Relaxed structures from a DFT study of Ga on Ge's site at the 30° Shockley partial in Ge (Fd-3m)

They can include metastable forms and reference structures, such as a clean host or a free molecule. Learned potentials proposed many of the starting structures, and made any amorphous part.

The defect in the dipole's cell (GaGe575, charge -1), relaxed in r2SCAN:
576
Lattice="21.4749 -19.7064 0.976 20.3655 19.7064 -0.8394 0 0 16.0607" pbc="T T T"
Ge 12.512 9.423 -0.337
Ge 28.771 10.252 -0.281
Ge 17.224 6.145 -0.163
Ge 26.494 6.961 -0.191
Ge 26.471 9.411 -0.199
Ge 14.851 10.24 -0.215
Ge 14.874 12.711 -0.19
Ge 21.943 2.859 -0.054
Ge 17.279 3.687 -0.095
Ge 24.246 3.684 -0.082
Ge 24.188 6.138 -0.137
Ge 19.546 6.959 -0.134
Ge 19.524 9.418 -0.149
Ge 21.845 10.234 -0.145
Ge 21.852 12.693 -0.114
Ge 17.216 13.519 -0.123
Ge 24.168 13.513 -0.142
Ge 24.206 15.97 -0.075
Ge 17.28 15.981 -0.043
Ge 19.62 16.807 -0.02
Ge 19.747 -0.417 0.085
Ge 15.2 0.404 0.072
Ge 22.046 0.403 0.062
Ge 12.935 -0.43 0.153
Ge 12.97 -2.902 0.286
Ge 26.901 -2.869 0.263
Ge 29.352 -6.95 0.424
Ge 10.748 -6.304 0.459
Ge 31.669 -6.06 0.522
Ge 10.742 -3.897 0.458
Ga 31.674 -3.584 0.455
Ge 8.41 -7.024 0.584
Ge 6.142 -2.896 0.702
Ge 34.015 -2.839 0.896
Ge 6.203 -0.41 0.878
Ge 3.947 0.428 0.977
Ge 41.293 -0.427 1.113
Ge 39.008 0.415 1.174
Ge 4.233 2.887 1.203
Ge 6.602 3.689 1.282
Ge 34.283 -0.402 1.362
Ge 6.649 6.156 1.368
Ge 34.561 3.764 1.496
Ge 34.584 6.203 1.539
Ge 8.998 6.944 1.58
Ge 11.35 10.272 1.645
Ge 32.258 2.988 1.718
Ge 13.712 6.136 1.747
Ge 29.958 7.008 1.671
Ge 29.943 9.447 1.694
Ge 9.6 -0.654 1.794
Ge 11.435 2.81 1.753
Ge 13.755 3.67 1.831
Ge 27.666 6.153 1.804
Ge 16.04 6.961 1.828
Ge 16.027 9.425 1.807
Ge 25.314 10.227 1.819
Ge 25.313 12.677 1.845
Ge 18.459 2.862 1.937
Ge 25.419 2.863 1.925
Ge 20.771 3.68 1.941
Ge 27.712 3.7 1.858
Ge 20.713 6.137 1.883
Ge 23.026 6.955 1.871
Ge 23.002 9.409 1.859
Ge 18.357 10.239 1.856
Ge 18.373 12.701 1.887
Ge 20.7 13.518 1.904
Ge 30.086 -0.406 2.027
Ge 25.555 0.407 2.015
Ge 20.754 15.977 1.98
Ge 23.076 16.806 1.958
Ge 16.287 -0.421 2.133
Ge 23.255 -0.418 2.059
Ge 11.749 0.383 2.133
Ge 18.587 0.407 2.09
Ge 18.764 -16.818 2.194
Ge 21.086 -15.987 2.173
Ge 21.139 -13.527 2.247
Ge 21.07 -3.69 2.207
Ge 16.422 -2.877 2.224
Ge 23.382 -2.873 2.21
Ge 16.526 -12.689 2.306
Ge 23.465 -12.707 2.263
Ge 16.526 -10.239 2.332
Ge 23.484 -10.245 2.295
Ge 18.838 -9.42 2.292
Ge 25.812 -9.429 2.342
Ge 18.815 -6.965 2.278
Ge 25.808 -6.964 2.321
Ge 14.173 -6.167 2.346
Ge 21.128 -6.147 2.266
Ge 14.129 -3.712 2.291
Ge 28.094 -3.666 2.329
Ge 32.244 0.628 2.35
Ge 28.135 -6.136 2.394
Ge 9.582 -3.011 2.433
Ge 30.414 -2.83 2.371
Ge 30.495 -10.276 2.508
Ge 11.896 -9.462 2.456
Ge 11.882 -7.023 2.479
Ge 32.834 -6.953 2.551
Ge 7.255 -6.218 2.611
Ge 7.277 -3.779 2.655
Ge 35.183 -6.157 2.781
Ge 7.578 0.375 2.802
Ge 35.246 -3.685 2.856
Ge 37.611 -2.899 2.957
Ge 2.831 -0.427 2.979
Ge 0.546 0.416 3.04
Ge 37.896 -0.438 3.179
Ge 35.641 0.405 3.278
Ge 7.801 2.824 3.271
Ge 35.7 2.887 3.451
Ge 10.177 6.082 3.623
Ge 33.429 7.009 3.566
Ge 10.173 3.585 3.686
Ge 31.098 3.881 3.69
Ge 31.092 6.288 3.691
Ge 12.513 6.938 3.727
Ge 12.515 9.421 3.679
Ge 28.789 10.235 3.733
Ge 26.505 6.967 3.821
Ge 26.478 9.418 3.815
Ge 14.851 10.244 3.803
Ge 14.868 12.718 3.826
Ge 14.95 2.853 3.884
Ge 28.866 2.893 3.867
Ge 17.272 3.679 3.923
Ge 24.254 3.682 3.93
Ge 17.217 6.14 3.853
Ge 24.199 6.138 3.876
Ge 19.54 6.956 3.881
Ge 19.523 9.416 3.865
Ge 21.844 10.235 3.869
Ge 21.859 12.694 3.899
Ge 17.211 13.519 3.9
Ge 24.178 13.514 3.87
Ge 24.227 15.973 3.935
Ge 28.904 0.426 3.995
Ge 21.951 2.861 3.959
Ge 17.273 15.98 3.985
Ge 19.609 16.807 4.006
Ge 19.795 -0.415 4.087
Ge 26.641 -0.414 4.079
Ge 15.074 0.401 4.121
Ge 22.094 0.406 4.063
Ge 22.22 -16.818 4.172
Ge 17.635 -15.98 4.227
Ge 24.56 -15.986 4.195
Ge 17.595 -3.697 4.231
Ge 24.555 -3.694 4.248
Ge 19.897 -2.871 4.203
Ge 12.767 -0.456 4.231
Ge 17.673 -13.523 4.294
Ge 24.621 -13.525 4.274
Ge 19.987 -12.702 4.265
Ge 26.961 -12.712 4.34
Ge 19.995 -10.243 4.296
Ge 15.368 -9.423 4.349
Ge 22.315 -9.425 4.299
Ge 15.346 -6.974 4.341
Ge 22.295 -6.967 4.284
Ge 17.652 -6.151 4.287
Ge 24.617 -6.153 4.31
Ge 12.971 -2.904 4.308
Ge 26.866 -2.865 4.284
Ge 13.069 -10.266 4.432
Ge 26.989 -10.241 4.364
Ge 29.339 -6.94 4.432
Ge 29.328 -9.425 4.485
Ge 10.7 -6.175 4.484
Ge 31.679 -6.084 4.526
Ge 10.684 -3.712 4.49
Ge 31.671 -3.586 4.459
Ge 8.407 -7.024 4.601
Ge 6.186 -2.925 4.708
Ge 6.401 -0.458 4.824
Ge 34.071 -2.86 4.868
Ge 4.099 0.408 4.941
Ge 32.311 0.633 4.917
Ge 41.229 -0.426 5.175
Ge 38.944 0.414 5.249
Ge 4.256 2.878 5.207
Ge 34.449 -0.427 5.255
Ge 6.617 3.681 5.277
Ge 6.659 6.152 5.372
Ge 34.584 3.775 5.479
Ge 34.591 6.211 5.549
Ge 32.29 2.984 5.597
Ge 9.004 6.943 5.589
Ge 29.953 7.015 5.738
Ge 29.943 9.451 5.737
Ge 11.348 10.276 5.655
Ge 11.404 2.792 5.783
Ge 13.702 6.123 5.767
Ge 27.659 6.16 5.828
Ge 16.034 6.952 5.844
Ge 16.026 9.418 5.82
Ge 25.312 10.224 5.834
Ge 30.263 -0.369 5.92
Ge 18.463 2.863 5.949
Ge 25.412 2.867 5.95
Ge 13.738 3.651 5.853
Ge 27.703 3.708 5.87
Ge 20.715 6.138 5.894
Ge 23.028 6.954 5.882
Ge 23.001 9.408 5.872
Ge 18.358 10.232 5.87
Ge 18.378 12.694 5.9
Ge 25.308 12.673 5.866
Ge 20.706 13.516 5.916
Ge 20.774 3.681 5.953
Ge 20.765 15.975 5.989
Ge 23.089 16.808 5.965
Ge 16.325 -0.423 6.098
Ge 23.224 -0.418 6.108
Ge 18.614 0.408 6.072
Ge 25.514 0.411 6.081
Ge 18.754 -16.818 6.219
Ge 21.079 -15.984 6.196
Ge 21.062 -3.691 6.227
Ge 16.426 -2.879 6.23
Ge 23.371 -2.873 6.232
Ge 21.135 -13.525 6.267
Ge 16.531 -12.685 6.315
Ge 23.461 -12.701 6.282
Ge 16.527 -10.236 6.347
Ge 23.484 -10.239 6.311
Ge 18.838 -9.419 6.309
Ge 18.812 -6.965 6.298
Ge 25.81 -6.956 6.335
Ge 21.124 -6.147 6.285
Ge 14.135 -3.716 6.311
Ge 28.103 -3.657 6.326
Ge 11.575 0.356 6.256
Ge 11.897 -9.466 6.443
Ge 25.815 -9.422 6.359
Ge 11.887 -7.029 6.442
Ge 14.179 -6.17 6.354
Ge 28.143 -6.13 6.41
Ge 30.442 -2.805 6.397
Ge 30.495 -10.276 6.522
Ge 32.834 -6.942 6.584
Ge 7.248 -6.224 6.633
Ge 9.55 -3 6.582
Ge 7.256 -3.788 6.703
Ge 35.181 -6.156 6.807
Ge 35.219 -3.684 6.9
Ge 2.901 -0.424 6.936
Ge 7.393 0.413 6.926
Ge 37.584 -2.888 6.975
Ge 0.615 0.417 7.011
Ge 37.741 -0.418 7.241
Ge 9.529 -0.648 7.257
Ge 7.766 2.847 7.305
Ge 35.437 0.445 7.358
Ge 35.654 2.912 7.474
Ge 10.168 6.087 7.643
Ge 33.432 7.01 7.581
Ge 10.155 3.592 7.707
Ge 31.156 3.697 7.688
Ge 31.139 6.16 7.696
Ge 12.507 6.941 7.742
Ge 12.513 9.426 7.693
Ge 28.771 10.253 7.749
Ge 26.492 6.965 7.84
Ge 26.471 9.413 7.832
Ge 14.853 10.238 7.815
Ge 14.877 12.709 7.841
Ge 29.075 0.444 7.946
Ge 14.966 2.85 7.895
Ge 28.866 2.891 7.871
Ge 17.28 3.686 7.936
Ge 24.243 3.686 7.948
Ge 17.225 6.145 7.867
Ge 24.187 6.14 7.893
Ge 19.547 6.959 7.896
Ge 19.526 9.417 7.882
Ge 21.846 10.234 7.885
Ge 21.853 12.692 7.917
Ge 17.218 13.517 7.908
Ge 24.169 13.513 7.888
Ge 21.941 2.86 7.976
Ge 17.278 15.979 7.988
Ge 24.209 15.97 7.955
Ge 19.62 16.807 8.011
Ge 19.744 -0.417 8.116
Ge 26.766 -0.411 8.058
Ge 15.2 0.402 8.102
Ge 22.042 0.404 8.092
Ge 22.236 -16.817 8.18
Ge 17.613 -15.985 8.248
Ge 24.574 -15.988 8.2
Ge 17.583 -3.694 8.249
Ge 19.885 -2.872 8.221
Ge 12.935 -0.431 8.183
Ge 17.661 -13.526 8.312
Ge 24.628 -13.526 8.282
Ge 19.98 -12.704 8.283
Ge 19.996 -10.245 8.312
Ge 22.316 -9.424 8.316
Ge 22.301 -6.964 8.299
Ge 17.64 -6.15 8.304
Ge 24.624 -6.147 8.326
Ge 24.567 -3.687 8.256
Ge 12.97 -2.902 8.316
Ge 26.891 -2.864 8.296
Ge 26.968 -12.719 8.35
Ge 13.05 -10.249 8.448
Ge 26.99 -10.247 8.378
Ge 15.361 -9.43 8.366
Ge 15.334 -6.979 8.359
Ge 29.328 -9.428 8.501
Ge 29.33 -6.942 8.454
Ge 10.748 -6.304 8.49
Ge 10.742 -3.897 8.489
Ge 31.663 -3.589 8.493
Ge 8.411 -7.023 8.614
Ge 31.667 -6.087 8.556
Ge 6.145 -2.896 8.732
Ge 34.038 -2.836 8.913
Ge 6.204 -0.41 8.909
Ge 3.949 0.429 9.008
Ge 41.293 -0.426 9.143
Ge 39.008 0.415 9.206
Ge 4.234 2.888 9.234
Ge 6.603 3.689 9.312
Ge 34.261 -0.387 9.383
Ge 6.65 6.157 9.399
Ge 34.562 3.765 9.527
Ge 34.584 6.204 9.57
Ge 8.998 6.944 9.61
Ge 32.256 2.996 9.748
Ge 29.957 7.009 9.701
Ge 29.943 9.448 9.725
Ge 11.348 10.274 9.672
Ge 9.6 -0.654 9.824
Ge 11.435 2.81 9.783
Ge 13.713 6.134 9.775
Ge 27.664 6.156 9.833
Ge 16.028 9.425 9.838
Ge 25.313 10.228 9.85
Ge 13.756 3.669 9.86
Ge 27.709 3.703 9.887
Ge 20.712 6.137 9.914
Ge 16.041 6.96 9.858
Ge 23.026 6.955 9.902
Ge 23.002 9.41 9.89
Ge 18.358 10.238 9.885
Ge 18.374 12.7 9.919
Ge 25.314 12.677 9.876
Ge 20.701 13.518 9.934
Ge 30.088 -0.396 10.046
Ge 25.551 0.409 10.046
Ge 18.458 2.862 9.968
Ge 25.416 2.865 9.955
Ge 20.77 3.68 9.972
Ge 20.757 15.977 10.008
Ge 23.079 16.806 9.987
Ge 23.251 -0.417 10.088
Ge 18.586 0.407 10.121
Ge 18.764 -16.818 10.225
Ge 21.086 -15.986 10.203
Ge 21.066 -3.69 10.237
Ge 23.377 -2.872 10.241
Ge 16.287 -0.422 10.164
Ge 11.749 0.382 10.163
Ge 21.139 -13.527 10.278
Ge 16.525 -12.689 10.337
Ge 23.465 -12.707 10.294
Ge 23.483 -10.245 10.326
Ge 18.837 -9.42 10.322
Ge 18.814 -6.966 10.309
Ge 21.127 -6.147 10.298
Ge 14.128 -3.713 10.322
Ge 28.086 -3.676 10.35
Ge 16.421 -2.878 10.255
Ge 16.526 -10.239 10.362
Ge 25.813 -9.429 10.374
Ge 25.802 -6.964 10.353
Ge 14.173 -6.167 10.376
Ge 28.132 -6.143 10.437
Ge 30.411 -2.823 10.428
Ge 32.238 0.64 10.392
Ge 30.494 -10.275 10.541
Ge 11.896 -9.462 10.487
Ge 11.882 -7.023 10.51
Ge 9.583 -3.011 10.463
Ge 32.838 -6.943 10.607
Ge 7.256 -6.218 10.642
Ge 7.279 -3.779 10.686
Ge 35.19 -6.162 10.815
Ge 7.579 0.375 10.832
Ge 35.231 -3.694 10.91
Ge 37.604 -2.898 10.981
Ge 2.832 -0.426 11.008
Ge 0.547 0.416 11.071
Ge 37.891 -0.439 11.207
Ge 35.632 0.394 11.311
Ge 7.802 2.824 11.301
Ge 35.696 2.881 11.481
Ge 33.429 7.009 11.597
Ge 10.173 3.585 11.715
Ge 31.098 3.882 11.722
Ge 10.177 6.081 11.654
Ge 31.091 6.288 11.721
Ge 12.516 9.418 11.707
Ge 12.513 6.935 11.753
Ge 26.477 9.418 11.846
Ge 14.851 10.245 11.832
Ge 28.789 10.235 11.764
Ge 14.95 2.853 11.914
Ge 28.865 2.892 11.89
Ge 17.217 6.14 11.884
Ge 24.199 6.138 11.906
Ge 19.54 6.957 11.912
Ge 26.505 6.967 11.852
Ge 19.523 9.416 11.896
Ge 21.844 10.235 11.9
Ge 14.868 12.718 11.867
Ge 21.859 12.695 11.929
Ge 17.211 13.519 11.929
Ge 24.178 13.514 11.901
Ge 28.901 0.425 12.023
Ge 21.951 2.861 11.989
Ge 17.272 3.679 11.954
Ge 24.254 3.682 11.962
Ge 17.273 15.981 12.012
Ge 24.227 15.974 11.965
Ge 19.609 16.807 12.03
Ge 19.795 -0.415 12.118
Ge 26.638 -0.416 12.105
Ge 22.094 0.406 12.095
Ge 22.22 -16.818 12.203
Ge 24.56 -15.987 12.226
Ge 19.897 -2.871 12.234
Ge 15.075 0.4 12.152
Ge 17.633 -15.983 12.257
Ge 17.671 -13.525 12.324
Ge 24.621 -13.525 12.305
Ge 19.986 -12.703 12.295
Ge 19.995 -10.244 12.326
Ge 22.314 -9.426 12.33
Ge 22.296 -6.967 12.315
Ge 17.652 -6.151 12.318
Ge 24.617 -6.153 12.345
Ge 17.595 -3.697 12.262
Ge 24.558 -3.694 12.27
Ge 12.972 -2.904 12.339
Ge 26.87 -2.866 12.317
Ge 12.767 -0.457 12.262
Ge 26.96 -12.712 12.371
Ge 26.989 -10.242 12.397
Ge 15.367 -9.424 12.38
Ge 15.346 -6.974 12.372
Ge 13.068 -10.266 12.462
Ge 29.328 -9.426 12.52
Ge 29.338 -6.941 12.474
Ge 10.7 -6.175 12.515
Ge 10.684 -3.712 12.522
Ge 31.663 -3.587 12.515
Ge 8.407 -7.024 12.631
Ge 31.677 -6.086 12.579
Ge 6.186 -2.926 12.739
Ge 34.066 -2.866 12.924
Ge 6.401 -0.459 12.854
Ge 4.099 0.407 12.972
Ge 32.301 0.629 12.959
Ge 41.227 -0.427 13.203
Ge 4.255 2.877 13.237
Ge 34.441 -0.429 13.293
Ge 38.94 0.412 13.279
Ge 6.616 3.679 13.307
Ge 6.658 6.15 13.403
Ge 34.583 3.773 13.509
Ge 32.289 2.982 13.629
Ge 34.591 6.21 13.579
Ge 9.003 6.941 13.619
Ge 11.351 10.267 13.68
Ge 11.403 2.792 13.813
Ge 13.701 6.124 13.797
Ge 29.953 7.014 13.769
Ge 29.943 9.451 13.768
Ge 30.248 -0.384 13.939
Ge 13.738 3.652 13.882
Ge 27.705 3.702 13.899
Ge 20.715 6.138 13.925
Ge 27.66 6.156 13.857
Ge 16.033 6.952 13.874
Ge 23.028 6.954 13.913
Ge 16.024 9.418 13.851
Ge 23 9.408 13.903
Ge 18.356 10.233 13.9
Ge 25.312 10.224 13.865
Ge 18.377 12.695 13.931
Ge 25.307 12.673 13.897
Ge 20.705 13.516 13.946
Ge 18.463 2.863 13.98
Ge 25.414 2.865 13.979
Ge 20.774 3.681 13.985
Ge 20.762 15.976 14.017
Ge 23.087 16.807 13.994
Ge 16.325 -0.422 14.129
Ge 23.227 -0.419 14.137
Ge 18.615 0.408 14.103
Ge 25.518 0.409 14.113
Ge 18.753 -16.82 14.249
Ge 21.078 -15.985 14.226
Ge 21.134 -13.526 14.297
Ge 16.531 -12.685 14.346
Ge 23.46 -12.701 14.312
Ge 23.484 -10.239 14.341
Ge 18.839 -9.419 14.339
Ge 18.813 -6.965 14.329
Ge 21.126 -6.147 14.316
Ge 14.136 -3.716 14.343
Ge 21.067 -3.691 14.256
Ge 28.119 -3.647 14.346
Ge 16.427 -2.878 14.261
Ge 23.378 -2.874 14.261
Ge 11.574 0.357 14.286
Ge 16.528 -10.236 14.377
Ge 25.815 -9.421 14.391
Ge 25.816 -6.954 14.367
Ge 14.179 -6.169 14.384
Ge 11.897 -9.466 14.474
Ge 11.887 -7.029 14.473
Ge 28.147 -6.123 14.452
Ge 30.447 -2.796 14.459
Ge 30.496 -10.279 14.556
Ge 32.829 -6.96 14.637
Ge 9.549 -3 14.613
Ge 7.248 -6.225 14.663
Ge 7.255 -3.788 14.734
Ge 35.173 -6.151 14.841
Ge 35.227 -3.677 14.961
Ge 37.588 -2.89 15
Ge 2.899 -0.424 14.966
Ge 0.613 0.415 15.04
Ge 7.392 0.413 14.957
Ge 9.529 -0.648 15.288
Ge 37.74 -0.42 15.271
Ge 7.765 2.847 15.335
Ge 35.436 0.446 15.395
Ge 35.655 2.911 15.504
Ge 33.432 7.009 15.611
Ge 10.154 3.592 15.737
Ge 31.156 3.695 15.722
Ge 10.167 6.086 15.674
Ge 31.14 6.158 15.727
Ge 12.506 6.94 15.772
Ge 14.965 2.853 15.926
Ge 28.867 2.885 15.902
Ge 29.082 0.439 15.98
Ge 26.772 -0.415 16.09
Ge 22.234 -16.819 16.21
Ge 24.572 -15.99 16.23
Ge 17.613 -15.984 16.278
Ge 17.662 -13.526 16.342
Ge 24.626 -13.529 16.312
Ge 19.98 -12.704 16.313
Ge 19.996 -10.245 16.342
Ge 22.316 -9.424 16.346
Ge 22.303 -6.964 16.329
Ge 17.641 -6.15 16.335
Ge 17.587 -3.694 16.279
Ge 24.576 -3.686 16.286
Ge 19.889 -2.872 16.251
Ge 26.965 -12.724 16.38
Ge 26.989 -10.253 16.408
Ge 15.362 -9.43 16.396
Ge 15.335 -6.979 16.39
Ge 24.626 -6.147 16.357
Ge 13.051 -10.25 16.478
Ge 29.32 -9.43 16.531
